Relaxed structures from a DFT study of these cases:
- bis(ethylcyclopentadienyl)ruthenium adsorbed on a full inhibitor layer of benzotriazole (bound by benzotriazole + OH* → C6H4N3* + H2O; 2.1 per nm²), less one molecule per cell, on amorphous SiO2 with 4.1 OH per nm²
- the reaction O-H* + Ru(EtCp)2 → O-Ru(EtCp)* + EtCpH (Ru(EtCp)2 = bis(ethylcyclopentadienyl)ruthenium) at a full inhibitor layer of benzotriazole (bound by benzotriazole + OH* → C6H4N3* + H2O; 2.1 per nm²), less one molecule per cell, on amorphous SiO2 with 4.1 OH per nm²
- the reaction [C6H4N3]* + Ru(EtCp)2 → EtCp* + [C6H4N3]Ru(EtCp) (Ru(EtCp)2 = bis(ethylcyclopentadienyl)ruthenium) at a full inhibitor layer of benzotriazole (bound by benzotriazole + OH* → C6H4N3* + H2O; 2.1 per nm²) on amorphous SiO2 with 4.1 OH per nm²
- the reaction [C6H4N3]* + Ru(EtCp)2 → EtCp* + [C6H4N3]Ru(EtCp) (Ru(EtCp)2 = bis(ethylcyclopentadienyl)ruthenium) at a full inhibitor layer of benzotriazole (bound by benzotriazole + OH* → C6H4N3* + H2O; 2.1 per nm²), less one molecule per cell, on amorphous SiO2 with 4.1 OH per nm²
- the reaction O-H* + Ru(EtCp)2 → O-Ru(EtCp)* + EtCpH (Ru(EtCp)2 = bis(ethylcyclopentadienyl)ruthenium) at a full inhibitor layer of benzotriazole (bound by benzotriazole + OH* → C6H4N3* + H2O; 2.1 per nm²) on amorphous SiO2 with 4.1 OH per nm²
- bis(ethylcyclopentadienyl)ruthenium adsorbed on a full inhibitor layer of benzotriazole (bound by benzotriazole + OH* → C6H4N3* + H2O; 2.1 per nm²) on amorphous SiO2 with 4.1 OH per nm²

They can include metastable forms and reference structures, such as a clean host or a free molecule. Learned potentials proposed many of the starting structures, and made any amorphous part.

A slab (C32H39N9O57RuSi29), relaxed in r2SCAN+rVV10 with the first 34 atoms held:
167
Lattice="12.0481 0 0 -0.1842 12.0409 0 0 0 30" pbc="T T F"
H 6.495 8.504 6
H 1.397 2.37 6.221
H 5.891 4.253 6.189
H 11.44 11.547 6.236
O 0.269 11.591 6.618
O 0.771 2.226 6.933
O 8.161 3.645 7.092
H 10.633 4.226 7.212
Si 6.606 3.958 7.436
Si 6.571 8.685 7.449
Si 0.771 0.764 7.654
O 7.192 10.182 7.744
H 2.94 4.14 7.884
Si 9.444 3.98 8.027
O 5.941 2.668 8.148
O 7.549 7.546 8.092
O 5.076 8.57 8.086
O 2.237 0.405 8.21
O 6.488 5.182 8.481
O 9.145 0.083 8.704
O 11.695 0.874 8.784
O 9.067 5.368 8.81
O 3.884 10.753 8.875
O 9.703 2.679 8.951
Si 7.654 6.183 8.968
Si 7.948 10.878 9.001
Si 3.326 0.06 9.346
Si 10.2 1.178 9.301
Si 4.285 9.267 9.312
O 8.806 9.659 9.647
O 2.968 8.441 9.835
O 6.863 11.426 10.101
O 5.329 9.28 10.562
O 2.308 11.819 10.685
Si 3.013 4.299 9.332
O 3.014 5.895 9.473
O 4.47 1.163 9.655
Si 5.366 2.51 9.674
O 4.381 3.743 9.988
O 1.791 3.616 10.152
O 7.303 6.46 10.518
Si 2.853 7.025 10.583
O 6.51 2.595 10.836
O 10.348 1.118 10.901
Si 9.212 9.47 11.206
O 1.417 6.793 11.311
O 10.705 9.993 11.453
O 11.719 3.317 11.56
O 4.136 7.038 11.59
Si 1.293 3.329 11.67
O 9.023 7.954 11.725
Si 7.116 11.466 11.714
O 9.004 3.18 11.781
Si 10.435 2.397 11.902
Si 7.66 7.105 11.945
Si 4.965 8.412 11.919
Si 7.586 2.407 12.046
Si 2.008 0.308 12.132
O 7.967 0.839 12.078
O 8.195 10.344 12.084
O 1.958 1.936 12.19
O 0.326 11.82 12.344
O 6.41 7.984 12.51
O 1.728 4.575 12.652
O 5.887 11.255 12.742
Si 1.219 6.118 12.779
Si 11.428 10.6 12.761
O 3.964 9.266 12.855
O 7.963 5.965 13.045
O 0.26 9.356 13.306
O 2.766 11.653 13.255
O 10.706 1.846 13.381
O 11.762 6.085 13.427
O 7.096 2.712 13.56
O 1.964 7.205 13.745
O 10.338 11.235 13.803
Si 3.375 10.316 13.945
Si 1.177 8.515 14.342
Si 10.306 0.692 14.411
Si 6.014 11.197 14.399
Si 8.515 5.781 14.533
O 8.954 4.28 14.825
Si 7.417 1.858 14.943
Si 11.311 6.58 14.915
O 9.724 6.806 14.897
O 2.281 9.549 14.88
O 7.186 10.228 14.914
O 4.57 10.699 14.935
O 6.361 0.639 14.959
O 8.868 1.074 14.99
H 7.034 9.267 14.966
N 0.67 1.437 15.403
O 0.101 7.877 15.387
N 11.582 0.771 15.65
H 9.594 4.199 15.604
N 7.194 6.243 15.648
N 6.562 7.416 15.641
H 3.417 1.935 15.908
N 11.71 5.331 16.126
C 1.535 0.911 16.288
O 7.154 2.663 16.297
H 7.158 3.639 16.371
C 2.897 1.191 16.499
N 10.838 4.438 16.615
N 6.833 5.396 16.61
N 11.451 11.88 16.607
N 0.877 5.3 16.664
C 5.707 7.329 16.683
H 4.614 9.216 16.721
H 10.142 9.082 16.833
C 0.674 11.951 17.043
C 4.771 8.252 17.188
C 5.885 6.058 17.295
C 3.534 0.46 17.47
C 11.532 3.771 17.549
H 8.108 10.758 17.497
C 0.799 4.314 17.576
H 6.776 11.916 17.598
H 4.589 0.629 17.652
C 10.055 8.383 17.652
H 8.606 0.401 17.903
H 7.843 8.165 17.908
C 1.342 11.216 18.039
C 7.722 11.616 18.05
C 8.839 7.895 18.221
H 0.14 7.963 18.172
C 2.671 11.512 18.233
C 4.061 7.857 18.296
H 10.142 2.327 18.394
C 11.143 2.739 18.419
C 5.159 5.68 18.435
C 11.141 7.803 18.381
C 1.765 3.827 18.474
H 2.769 4.229 18.478
H 0.823 10.449 18.603
H 3.319 8.528 18.713
H 5.317 4.716 18.903
C 4.259 6.597 18.919
H 3.234 10.973 18.986
H 10.432 11.769 19.003
C 0.05 2.293 19.3
C 1.367 2.827 19.324
C 9.178 7.024 19.303
C 10.606 6.962 19.411
C 7.543 11.287 19.527
H 6.778 10.512 19.647
Ru 9.92 9.026 19.717
H 3.674 6.359 19.799
H 1.325 6.687 19.754
H 8.479 6.494 19.934
C 10.14 11.181 19.861
H 11.848 1.504 19.998
H 2.075 2.413 20.031
H 11.463 5.103 19.985
H 7.349 0.132 20.054
C 8.795 10.825 20.206
C 11.379 6.123 20.379
C 0.726 6.66 20.668
C 11.027 10.564 20.8
H 0.055 10.654 20.813
H 0.672 7.676 21.066
H 10.808 6.041 21.308
H 1.248 6.027 21.388
C 8.867 9.981 21.362
C 10.238 9.82 21.729
H 8.018 9.544 21.869
H 10.611 9.248 22.566

A slab (C32H39N9O57RuSi29), relaxed in r2SCAN+rVV10 with the first 34 atoms held:
167
Lattice="12.0481 0 0 -0.1842 12.0409 0 0 0 30" pbc="T T F"
H 6.495 8.504 6
H 1.397 2.37 6.221
H 5.891 4.253 6.189
H 11.44 11.547 6.236
O 0.269 11.591 6.618
O 0.771 2.226 6.933
O 8.161 3.645 7.092
H 10.633 4.226 7.212
Si 6.606 3.958 7.436
Si 6.571 8.685 7.449
Si 0.771 0.764 7.654
O 7.192 10.182 7.744
H 2.94 4.14 7.884
Si 9.444 3.98 8.027
O 5.941 2.668 8.148
O 7.549 7.546 8.092
O 5.076 8.57 8.086
O 2.237 0.405 8.21
O 6.488 5.182 8.481
O 9.145 0.083 8.704
O 11.695 0.874 8.784
O 9.067 5.368 8.81
O 3.884 10.753 8.875
O 9.703 2.679 8.951
Si 7.654 6.183 8.968
Si 7.948 10.878 9.001
Si 3.326 0.06 9.346
Si 10.2 1.178 9.301
Si 4.285 9.267 9.312
O 8.806 9.659 9.647
O 2.968 8.441 9.835
O 6.863 11.426 10.101
O 5.329 9.28 10.562
O 2.308 11.819 10.685
Si 3.008 4.299 9.334
O 2.999 5.894 9.486
O 4.467 1.165 9.654
Si 5.363 2.512 9.675
O 4.38 3.747 9.984
O 1.79 3.609 10.154
O 7.296 6.468 10.513
Si 2.849 7.03 10.592
O 10.349 1.12 10.896
O 6.492 2.592 10.854
Si 9.213 9.48 11.21
O 1.415 6.802 11.332
O 10.697 10.009 11.49
O 11.713 3.326 11.553
O 4.134 7.045 11.597
O 8.988 3.196 11.741
Si 1.286 3.327 11.672
O 9.028 7.96 11.717
Si 7.116 11.471 11.715
Si 10.418 2.414 11.876
Si 7.664 7.112 11.934
Si 4.968 8.416 11.924
Si 7.588 2.406 12.048
Si 2.007 0.304 12.132
O 7.977 0.84 12.067
O 8.191 10.347 12.088
O 1.951 1.933 12.193
O 0.326 11.82 12.362
O 6.415 7.983 12.51
O 1.728 4.572 12.653
O 5.889 11.269 12.748
Si 1.218 6.112 12.794
Si 11.435 10.6 12.8
O 3.98 9.27 12.873
O 7.982 5.962 13.017
O 10.643 1.854 13.347
O 0.264 9.344 13.324
O 2.756 11.647 13.26
O 11.762 6.069 13.45
O 7.142 2.691 13.58
O 1.962 7.19 13.771
O 10.384 11.243 13.88
Si 3.379 10.32 13.957
Si 10.372 0.724 14.433
Si 1.179 8.506 14.365
Si 6.027 11.192 14.405
Si 8.506 5.778 14.513
O 8.952 4.279 14.798
Si 11.304 6.569 14.932
O 9.714 6.8 14.908
O 2.291 9.538 14.893
O 7.175 10.19 14.905
O 4.567 10.74 14.941
O 6.445 0.617 14.979
Si 7.486 1.846 14.966
H 7.011 9.232 14.988
O 8.95 1.084 15.072
N 0.578 1.968 15.236
O 0.098 7.863 15.409
N 11.776 0.966 15.514
H 3.094 3.231 15.467
H 9.565 4.2 15.595
N 7.154 6.228 15.591
N 6.578 7.427 15.622
C 1.67 1.66 15.951
C 2.914 2.318 16.023
N 11.662 5.329 16.172
O 7.222 2.666 16.313
H 7.116 3.642 16.338
N 0.181 0.027 16.354
H 9.183 8.977 16.414
N 6.71 5.354 16.497
C 5.681 7.336 16.625
C 1.421 0.453 16.663
N 10.75 4.47 16.652
N 0.812 5.266 16.745
H 4.7 9.277 16.718
C 3.873 1.74 16.815
H 4.86 2.182 16.878
C 4.772 8.281 17.134
C 5.767 6.028 17.175
C 8.879 8.728 17.419
C 3.62 0.546 17.543
H 9.126 6.498 17.525
H 0.396 9.518 17.455
C 2.23 11.933 17.491
C 11.398 3.792 17.609
C 0.676 4.299 17.673
C 8.844 7.423 18.004
H 2.052 11.021 18.045
H 4.422 0.134 18.146
C 4.953 5.628 18.247
C 3.975 7.868 18.172
H 8.35 10.725 18.27
H 9.949 2.37 18.387
C 8.433 9.657 18.406
C 10.958 2.758 18.453
H 0.524 7.013 18.451
C 0.188 9.225 18.472
C 1.6 3.787 18.601
H 2.615 4.156 18.633
H 3.244 8.55 18.591
H 5.035 4.632 18.667
C 4.067 6.562 18.724
H 8.291 4.735 18.928
C 0.23 7.897 18.998
Ru 10.242 8.658 19.103
C 11.876 2.28 19.353
C 1.154 2.786 19.426
C 8.373 7.535 19.353
H 11.67 11.165 19.424
H 3.41 6.308 19.548
C 11.811 10.099 19.521
C 8.132 8.925 19.596
H 9.787 5.196 19.74
C 8.709 5.087 19.875
H 11.588 1.488 20.034
H 1.833 2.35 20.149
C 8.083 6.409 20.296
H 6.994 6.289 20.366
C 11.869 7.936 20.371
H 7.768 9.343 20.523
H 8.536 4.312 20.625
C 11.586 9.306 20.69
H 11.72 5.854 20.756
H 8.422 6.686 21.299
C 11.864 6.781 21.32
H 1.972 6.582 21.457
H 11.256 9.67 21.652
H 11.013 6.868 22.003
C 1.114 6.691 22.123
H 1.27 7.595 22.715
H 1.102 5.835 22.801

A slab (C32H39N9O57RuSi29), relaxed in r2SCAN+rVV10 with the first 34 atoms held:
167
Lattice="12.0481 0 0 -0.1842 12.0409 0 0 0 30" pbc="T T F"
H 6.495 8.504 6
H 1.397 2.37 6.221
H 5.891 4.253 6.189
H 11.44 11.547 6.236
O 0.269 11.591 6.618
O 0.771 2.226 6.933
O 8.161 3.645 7.092
H 10.633 4.226 7.212
Si 6.606 3.958 7.436
Si 6.571 8.685 7.449
Si 0.771 0.764 7.654
O 7.192 10.182 7.744
H 2.94 4.14 7.884
Si 9.444 3.98 8.027
O 5.941 2.668 8.148
O 7.549 7.546 8.092
O 5.076 8.57 8.086
O 2.237 0.405 8.21
O 6.488 5.182 8.481
O 9.145 0.083 8.704
O 11.695 0.874 8.784
O 9.067 5.368 8.81
O 3.884 10.753 8.875
O 9.703 2.679 8.951
Si 7.654 6.183 8.968
Si 7.948 10.878 9.001
Si 3.326 0.06 9.346
Si 10.2 1.178 9.301
Si 4.285 9.267 9.312
O 8.806 9.659 9.647
O 2.968 8.441 9.835
O 6.863 11.426 10.101
O 5.329 9.28 10.562
O 2.308 11.819 10.685
Si 3.012 4.3 9.332
O 3.005 5.896 9.481
O 4.468 1.164 9.655
Si 5.364 2.512 9.674
O 4.382 3.747 9.985
O 1.794 3.612 10.152
O 7.3 6.464 10.516
Si 2.851 7.028 10.589
O 6.501 2.593 10.844
O 10.348 1.121 10.899
Si 9.214 9.474 11.207
O 1.416 6.801 11.325
O 11.715 3.327 11.545
O 10.703 9.999 11.468
O 4.135 7.042 11.595
Si 1.288 3.33 11.669
O 9.026 7.957 11.72
Si 7.118 11.468 11.715
O 8.995 3.19 11.759
Si 10.427 2.412 11.884
Si 7.665 7.106 11.94
Si 4.968 8.414 11.922
Si 7.586 2.408 12.046
Si 2.007 0.306 12.132
O 7.97 0.84 12.076
O 8.196 10.346 12.085
O 1.949 1.935 12.19
O 0.328 11.816 12.357
O 6.414 7.981 12.511
O 1.725 4.575 12.651
O 5.89 11.253 12.744
Si 1.216 6.117 12.789
Si 11.425 10.601 12.781
O 3.975 9.266 12.866
O 7.981 5.961 13.029
O 0.246 9.349 13.328
O 2.763 11.651 13.256
O 10.687 1.865 13.361
O 11.76 6.077 13.442
O 7.115 2.707 13.568
O 1.955 7.201 13.763
O 10.346 11.25 13.826
Si 3.377 10.318 13.95
Si 10.339 0.718 14.412
Si 1.17 8.513 14.362
Si 6.021 11.191 14.401
Si 8.517 5.774 14.522
O 8.953 4.273 14.813
Si 11.308 6.57 14.929
O 9.72 6.8 14.908
O 2.283 9.546 14.884
O 7.18 10.209 14.92
O 4.568 10.722 14.939
O 6.408 0.626 14.96
O 8.912 1.094 15.025
Si 7.449 1.858 14.952
H 7.029 9.247 14.967
N 0.642 1.717 15.337
O 0.096 7.868 15.411
N 11.687 0.86 15.572
H 9.592 4.191 15.596
N 7.18 6.232 15.612
N 6.593 7.428 15.633
H 3.301 2.605 15.757
C 1.622 1.278 16.145
N 11.688 5.331 16.157
C 2.938 1.748 16.312
O 7.169 2.656 16.306
H 7.118 3.635 16.358
N 6.746 5.362 16.521
N 11.751 11.928 16.456
N 10.807 4.428 16.613
C 5.696 7.333 16.636
N 0.831 5.313 16.748
H 4.696 9.268 16.728
C 1.148 0.136 16.851
H 8.7 8.553 17.033
C 3.735 1.057 17.189
C 5.798 6.031 17.196
C 4.79 8.278 17.154
H 4.765 1.366 17.326
H 6.222 11.681 17.481
H 8.704 11.715 17.509
C 11.467 3.771 17.576
C 0.725 4.329 17.659
H 11.222 7.92 17.732
C 1.791 11.493 17.761
C 8.995 8.049 17.942
C 3.072 11.968 17.908
H 6.841 10.137 18.09
C 4.037 7.875 18.229
H 10.066 2.29 18.337
C 5.023 5.64 18.299
C 10.337 7.71 18.313
H 1.432 10.621 18.296
C 6.766 11.206 18.298
C 11.056 2.722 18.416
C 8.152 11.818 18.447
H 8.227 0.856 18.621
C 1.658 3.845 18.593
H 2.658 4.252 18.638
H 3.755 11.462 18.581
H 5.127 4.653 18.731
H 3.323 8.565 18.663
H 11.034 11.368 18.728
C 4.158 6.58 18.8
H 1.043 7.025 19.013
C 8.131 7.63 19.002
H 7.059 7.756 19.041
H 6.178 11.329 19.212
C 11.979 2.277 19.33
C 1.238 2.83 19.415
C 10.307 7.077 19.6
C 10.397 11.093 19.555
C 8.969 11.223 19.552
H 3.541 6.337 19.655
Ru 9.517 9.122 19.747
H 11.712 1.47 20
C 8.939 7.035 20.018
H 1.924 2.416 20.144
H 11.532 5.417 20.096
C 0.749 7.154 20.058
C 11.461 6.484 20.346
H 0.691 8.225 20.264
H 1.533 6.721 20.682
C 10.802 10.53 20.806
C 8.5 10.726 20.812
H 8.583 6.616 20.948
H 11.816 10.327 21.117
H 7.469 10.675 21.128
H 11.243 6.53 21.416
C 9.626 10.299 21.582
H 9.591 9.882 22.577

A slab (C18H21N9O57Si29), relaxed in r2SCAN+rVV10 with the first 34 atoms held:
134
Lattice="12.0481 0 0 -0.1842 12.0409 0 0 0 27.5" pbc="T T F"
H 6.495 8.504 6
H 1.397 2.37 6.221
H 5.891 4.253 6.189
H 11.44 11.547 6.235
O 0.269 11.591 6.618
O 0.771 2.226 6.933
O 8.161 3.645 7.092
H 10.633 4.226 7.212
Si 6.606 3.958 7.436
Si 6.571 8.685 7.449
Si 0.771 0.764 7.654
O 7.192 10.182 7.743
H 2.94 4.14 7.884
Si 9.444 3.98 8.027
O 5.941 2.668 8.148
O 7.549 7.546 8.092
O 5.076 8.57 8.086
O 2.237 0.405 8.21
O 6.488 5.182 8.481
O 9.145 0.083 8.704
O 11.695 0.874 8.784
O 9.067 5.368 8.81
O 3.884 10.753 8.875
O 9.703 2.679 8.951
Si 7.654 6.183 8.968
Si 7.948 10.878 9
Si 3.326 0.06 9.347
Si 10.2 1.178 9.301
Si 4.285 9.267 9.312
O 8.806 9.659 9.647
O 2.968 8.441 9.835
O 6.863 11.426 10.101
O 5.329 9.28 10.562
O 2.308 11.819 10.685
Si 3.009 4.299 9.332
O 3.001 5.895 9.481
O 4.467 1.165 9.654
Si 5.363 2.512 9.673
O 4.38 3.747 9.985
O 1.791 3.61 10.152
O 7.306 6.46 10.52
Si 2.85 7.028 10.589
O 6.501 2.595 10.84
O 10.35 1.121 10.899
Si 9.217 9.477 11.206
O 1.416 6.801 11.327
O 10.706 10 11.473
O 11.716 3.327 11.553
O 4.135 7.04 11.593
Si 1.289 3.328 11.671
O 9.029 7.96 11.719
Si 7.119 11.47 11.714
O 8.995 3.192 11.752
Si 10.425 2.412 11.884
Si 7.668 7.11 11.942
Si 4.968 8.412 11.921
Si 7.586 2.412 12.041
Si 2.008 0.303 12.134
O 7.968 0.843 12.075
O 8.198 10.349 12.084
O 1.95 1.932 12.191
O 0.332 11.809 12.368
O 6.413 7.98 12.512
O 1.73 4.575 12.651
O 5.889 11.254 12.74
Si 1.221 6.116 12.792
Si 11.422 10.598 12.791
O 3.974 9.264 12.864
O 7.992 5.98 13.046
O 0.232 9.343 13.35
O 2.77 11.651 13.254
O 10.672 1.864 13.362
O 11.768 6.07 13.455
O 7.116 2.717 13.561
O 1.96 7.203 13.764
O 10.338 11.251 13.828
Si 3.381 10.317 13.948
Si 10.329 0.718 14.417
Si 1.173 8.511 14.372
Si 6.023 11.202 14.397
Si 8.526 5.785 14.538
O 8.94 4.276 14.816
O 6.394 0.643 14.946
Si 7.441 1.866 14.946
Si 11.331 6.559 14.948
O 9.742 6.789 14.947
O 2.287 9.548 14.883
O 7.196 10.244 14.921
O 4.574 10.719 14.934
O 8.904 1.102 15.033
H 7.074 9.281 14.995
N 0.641 1.714 15.295
O 0.119 7.852 15.434
N 11.69 0.86 15.563
H 3.309 2.602 15.639
H 9.59 4.182 15.585
N 7.2 6.262 15.638
N 6.657 7.477 15.679
C 1.638 1.283 16.085
C 2.958 1.755 16.216
N 11.706 5.308 16.169
O 7.155 2.67 16.297
H 7.083 3.647 16.336
N 6.704 5.38 16.504
N 11.77 11.942 16.457
N 10.814 4.401 16.596
C 5.723 7.385 16.649
H 4.771 9.341 16.748
C 1.177 0.153 16.818
N 0.848 5.259 16.761
C 3.775 1.078 17.087
C 4.816 8.337 17.147
H 4.808 1.385 17.193
C 5.756 6.062 17.167
C 11.466 3.706 17.537
C 0.727 4.248 17.642
C 1.84 11.527 17.722
C 3.124 12.003 17.835
C 3.978 7.918 18.149
H 10.049 2.206 18.224
C 4.901 5.657 18.205
C 11.042 2.626 18.33
H 1.49 10.668 18.281
H 3.819 11.508 18.504
C 1.651 3.719 18.562
H 2.655 4.112 18.627
H 4.949 4.651 18.602
H 3.252 8.612 18.555
C 4.022 6.6 18.677
C 11.96 2.132 19.22
C 1.221 2.673 19.337
H 3.335 6.341 19.473
H 11.692 1.29 19.846
H 1.902 2.222 20.048

A slab (C18H21N9O57Si29), relaxed in r2SCAN+rVV10 with the first 34 atoms held:
134
Lattice="12.0481 0 0 -0.1842 12.0409 0 0 0 27.5" pbc="T T F"
H 6.495 8.504 6
H 1.397 2.37 6.221
H 5.891 4.253 6.189
H 11.44 11.547 6.235
O 0.269 11.591 6.618
O 0.771 2.226 6.933
O 8.161 3.645 7.092
H 10.633 4.226 7.212
Si 6.606 3.958 7.436
Si 6.571 8.685 7.449
Si 0.771 0.764 7.654
O 7.192 10.182 7.743
H 2.94 4.14 7.884
Si 9.444 3.98 8.027
O 5.941 2.668 8.148
O 7.549 7.546 8.092
O 5.076 8.57 8.086
O 2.237 0.405 8.21
O 6.488 5.182 8.481
O 9.145 0.083 8.704
O 11.695 0.874 8.784
O 9.067 5.368 8.81
O 3.884 10.753 8.875
O 9.703 2.679 8.951
Si 7.654 6.183 8.968
Si 7.948 10.878 9
Si 3.326 0.06 9.347
Si 10.2 1.178 9.301
Si 4.285 9.267 9.312
O 8.806 9.659 9.647
O 2.968 8.441 9.835
O 6.863 11.426 10.101
O 5.329 9.28 10.562
O 2.308 11.819 10.685
Si 3.005 4.298 9.333
O 2.99 5.894 9.485
O 4.465 1.166 9.654
Si 5.36 2.514 9.67
O 4.379 3.75 9.984
O 1.792 3.601 10.154
O 7.3 6.469 10.515
Si 2.848 7.029 10.592
O 6.503 2.596 10.83
O 10.355 1.122 10.898
Si 9.221 9.484 11.207
O 1.416 6.8 11.339
O 10.709 10.006 11.484
O 11.721 3.327 11.563
O 4.138 7.04 11.591
O 8.996 3.197 11.736
Si 1.295 3.323 11.675
O 9.032 7.966 11.713
Si 7.121 11.474 11.713
Si 10.424 2.416 11.881
Si 7.675 7.113 11.936
Si 4.973 8.411 11.921
Si 7.588 2.418 12.029
Si 2.014 0.297 12.139
O 7.97 0.849 12.071
O 8.201 10.354 12.084
O 1.95 1.926 12.197
O 0.343 11.796 12.391
O 6.416 7.973 12.519
O 1.748 4.57 12.652
O 5.895 11.257 12.743
Si 1.234 6.11 12.803
Si 11.418 10.596 12.811
O 3.981 9.26 12.869
O 8.022 5.975 13.019
O 2.785 11.649 13.256
O 10.651 1.865 13.359
O 0.208 9.331 13.383
O 7.108 2.73 13.542
O 11.792 6.041 13.491
O 1.969 7.206 13.767
O 10.333 11.257 13.843
Si 3.391 10.314 13.954
Si 10.311 0.726 14.42
Si 1.176 8.506 14.387
Si 6.026 11.226 14.4
Si 8.55 5.787 14.515
O 8.951 4.273 14.771
O 6.364 0.677 14.936
Si 7.427 1.888 14.933
O 9.761 6.785 14.948
O 2.288 9.552 14.884
O 7.23 10.32 14.942
O 4.586 10.717 14.938
O 8.885 1.114 15.037
Si 11.348 6.541 14.978
H 7.186 9.353 15.045
N 0.596 1.785 15.297
O 0.147 7.827 15.463
N 11.674 0.896 15.562
H 3.231 2.759 15.638
H 9.584 4.162 15.551
N 7.212 6.294 15.582
N 6.872 7.565 15.79
C 1.602 1.393 16.094
N 6.412 5.385 16.139
C 2.905 1.909 16.227
H 6.916 3.682 16.197
N 11.68 5.295 16.223
O 7.162 2.733 16.266
N 11.783 11.991 16.46
N 10.778 4.372 16.587
C 5.766 7.485 16.557
C 1.177 0.25 16.829
C 5.471 6.111 16.767
N 0.778 5.262 16.897
H 5.176 9.54 16.958
C 3.74 1.266 17.106
C 4.96 8.494 17.113
H 4.764 1.605 17.214
C 4.35 5.704 17.507
C 11.373 3.681 17.566
H 4.121 4.653 17.632
C 1.858 11.66 17.742
C 0.615 4.245 17.766
C 3.87 8.076 17.834
C 3.308 0.14 17.859
C 3.564 6.704 18.023
H 9.931 2.16 18.138
C 10.909 2.589 18.317
H 3.208 8.818 18.264
H 1.533 10.795 18.308
H 3.83 11.716 18.538
H 2.669 6.451 18.577
C 1.473 3.726 18.754
H 2.456 4.14 18.929
C 11.77 2.097 19.263
C 1.007 2.662 19.482
H 11.471 1.244 19.861
H 1.64 2.224 20.244

A slab (C18H21N9O57Si29), relaxed in r2SCAN+rVV10 with the first 34 atoms held:
134
Lattice="12.0481 0 0 -0.1842 12.0409 0 0 0 27.5" pbc="T T F"
H 6.495 8.504 6
H 1.397 2.37 6.221
H 5.891 4.253 6.189
H 11.44 11.547 6.235
O 0.269 11.591 6.618
O 0.771 2.226 6.933
O 8.161 3.645 7.092
H 10.633 4.226 7.212
Si 6.606 3.958 7.436
Si 6.571 8.685 7.449
Si 0.771 0.764 7.654
O 7.192 10.182 7.743
H 2.94 4.14 7.884
Si 9.444 3.98 8.027
O 5.941 2.668 8.148
O 7.549 7.546 8.092
O 5.076 8.57 8.086
O 2.237 0.405 8.21
O 6.488 5.182 8.481
O 9.145 0.083 8.704
O 11.695 0.874 8.784
O 9.067 5.368 8.81
O 3.884 10.753 8.875
O 9.703 2.679 8.951
Si 7.654 6.183 8.968
Si 7.948 10.878 9
Si 3.326 0.06 9.347
Si 10.2 1.178 9.301
Si 4.285 9.267 9.312
O 8.806 9.659 9.647
O 2.968 8.441 9.835
O 6.863 11.426 10.101
O 5.329 9.28 10.562
O 2.308 11.819 10.685
Si 3.009 4.299 9.332
O 3.005 5.895 9.476
O 4.468 1.164 9.654
Si 5.363 2.512 9.672
O 4.379 3.746 9.986
O 1.79 3.612 10.152
O 7.305 6.46 10.519
Si 2.851 7.027 10.586
O 6.505 2.597 10.836
O 10.348 1.119 10.9
Si 9.217 9.477 11.206
O 1.416 6.797 11.32
O 10.707 9.998 11.468
O 11.717 3.32 11.556
O 4.137 7.038 11.589
Si 1.291 3.326 11.67
O 9.028 7.96 11.719
Si 7.117 11.469 11.714
O 8.998 3.188 11.76
Si 10.428 2.405 11.891
Si 7.667 7.11 11.942
Si 4.967 8.411 11.92
Si 7.585 2.412 12.041
Si 2.009 0.303 12.134
O 7.964 0.843 12.077
O 8.199 10.349 12.083
O 1.953 1.932 12.189
O 0.333 11.806 12.365
O 6.412 7.979 12.512
O 1.73 4.575 12.65
O 5.889 11.249 12.741
Si 1.221 6.116 12.786
Si 11.421 10.597 12.787
O 3.968 9.26 12.86
O 7.99 5.979 13.046
O 0.228 9.341 13.349
O 2.773 11.65 13.253
O 10.678 1.859 13.371
O 11.766 6.074 13.443
O 7.105 2.722 13.557
O 1.959 7.204 13.755
O 10.336 11.248 13.823
Si 3.379 10.313 13.947
Si 10.311 0.711 14.418
Si 1.171 8.508 14.369
Si 6.017 11.205 14.398
Si 8.524 5.792 14.539
O 8.937 4.283 14.822
O 6.363 0.653 14.941
Si 7.422 1.868 14.942
Si 11.329 6.556 14.937
O 9.742 6.794 14.941
O 2.281 9.549 14.882
O 7.199 10.263 14.93
O 4.574 10.706 14.933
O 8.878 1.091 15.015
H 7.083 9.299 15.014
N 0.664 1.587 15.303
O 0.12 7.845 15.431
N 11.64 0.838 15.601
H 9.569 4.192 15.604
N 7.199 6.272 15.639
H 3.39 2.276 15.659
N 6.662 7.49 15.695
C 1.607 1.125 16.141
N 11.703 5.293 16.146
C 2.956 1.5 16.279
O 7.152 2.674 16.293
H 7.068 3.651 16.327
N 6.685 5.377 16.481
N 10.796 4.425 16.621
C 5.711 7.384 16.647
N 11.622 11.958 16.555
N 0.865 5.208 16.69
H 4.759 9.34 16.766
C 1.04 0.084 16.928
C 5.731 6.052 17.142
C 4.796 8.329 17.147
C 3.696 0.816 17.211
H 4.749 1.048 17.324
C 11.459 3.721 17.548
C 0.744 4.215 17.591
C 1.627 11.45 17.892
C 2.942 11.831 18.013
C 3.934 7.89 18.12
C 4.855 5.629 18.155
H 10.016 2.293 18.324
C 11.026 2.678 18.384
C 1.682 3.672 18.488
H 2.703 4.024 18.502
H 4.896 4.616 18.533
H 3.197 8.577 18.519
H 1.196 10.661 18.496
C 3.965 6.562 18.623
H 3.577 11.332 18.735
C 11.957 2.176 19.256
C 1.241 2.666 19.309
H 3.255 6.286 19.394
H 11.68 1.363 19.917
H 1.931 2.207 20.006
